Relaxed crystal structures

V3Se (I-42m), relaxed in r2SCAN:
{"group": "I-42m", "cell": {"a": 9.597, "c": 4.739}, "sites": [["V", "8f", 0.3531, 0, 0], ["V", "8i", 0.0866, 0.0866, 0.2287], ["V", "8i", 0.2029, 0.2029, 0.7728], ["Se", "8g", 0.2869, 0, 0.5]]}

Hf3Os (I-42m), relaxed in r2SCAN:
{"group": "I-42m", "cell": {"a": 10.776, "c": 5.55}, "sites": [["Hf", "8f", 0.3537, 0, 0], ["Hf", "8i", 0.0954, 0.0954, 0.2439], ["Hf", "8i", 0.2067, 0.2067, 0.7327], ["Os", "8g", 0.2902, 0, 0.5]]}
